Relaxed structures from a DFT study of the CsCl-type RhAl(110) / 7 atomic planes of Ta-terminated rock-salt TaN(111) / CsCl-type RhAl(110) junction

They can include metastable forms and reference structures, such as a clean host or a free molecule. Learned potentials proposed many of the starting structures, and made any amorphous part.

One of the parted halves (40 Al and 40 Rh atoms), relaxed in r2SCAN with the first 32 atoms held:
80
Lattice="6.044 0 0 0 16.6176 0 0 0 43" pbc="T T F"
Al 3.003 1.252 33.681
Al 6.025 1.252 33.681
Rh 1.492 3.329 33.681
Rh 4.514 3.329 33.681
Al 3.003 5.406 33.681
Al 6.025 5.406 33.681
Rh 1.492 7.483 33.681
Rh 4.514 7.483 33.681
Al 3.003 9.56 33.681
Al 6.025 9.56 33.681
Rh 1.492 11.638 33.681
Rh 4.514 11.638 33.681
Al 3.003 13.715 33.681
Al 6.025 13.715 33.681
Rh 1.492 15.792 33.681
Rh 4.514 15.792 33.681
Rh 1.492 1.252 35.785
Rh 4.514 1.252 35.785
Al 3.003 3.329 35.785
Al 6.025 3.329 35.785
Rh 1.492 5.406 35.785
Rh 4.514 5.406 35.785
Al 3.003 7.483 35.785
Al 6.025 7.483 35.785
Rh 1.492 9.56 35.785
Rh 4.514 9.56 35.785
Al 3.003 11.638 35.785
Al 6.025 11.638 35.785
Rh 1.492 13.715 35.785
Rh 4.514 13.715 35.785
Al 3.003 15.792 35.785
Al 6.025 15.792 35.785
Al 3.003 3.329 27.298
Al 6.025 3.329 27.299
Al 3.003 7.483 27.299
Al 6.025 7.483 27.298
Al 3.003 11.638 27.299
Al 6.025 11.638 27.299
Al 3.003 15.792 27.298
Al 6.025 15.792 27.298
Rh 1.492 1.252 27.46
Rh 4.514 1.252 27.46
Rh 1.492 5.406 27.46
Rh 4.514 5.406 27.46
Rh 1.492 9.561 27.46
Rh 4.514 9.56 27.46
Rh 1.492 13.715 27.46
Rh 4.514 13.715 27.46
Al 3.003 1.252 29.449
Al 6.025 1.252 29.449
Al 3.003 5.406 29.449
Al 6.025 5.406 29.449
Al 3.003 9.56 29.449
Al 6.026 9.56 29.449
Al 3.003 13.715 29.449
Al 6.025 13.715 29.449
Rh 1.492 3.329 29.518
Rh 4.514 3.329 29.518
Rh 1.492 7.483 29.518
Rh 4.515 7.483 29.518
Rh 1.492 11.638 29.518
Rh 4.514 11.638 29.518
Rh 1.492 15.792 29.518
Rh 4.514 15.792 29.518
Rh 1.492 1.252 31.589
Rh 4.514 1.252 31.589
Al 3.003 3.329 31.58
Al 6.025 3.329 31.579
Rh 1.492 5.406 31.589
Rh 4.514 5.406 31.589
Al 3.003 7.483 31.58
Al 6.026 7.483 31.58
Rh 1.492 9.56 31.589
Rh 4.514 9.561 31.589
Al 3.003 11.638 31.58
Al 6.025 11.638 31.58
Rh 1.492 13.715 31.589
Rh 4.514 13.715 31.589
Al 3.003 15.792 31.58
Al 6.025 15.792 31.58
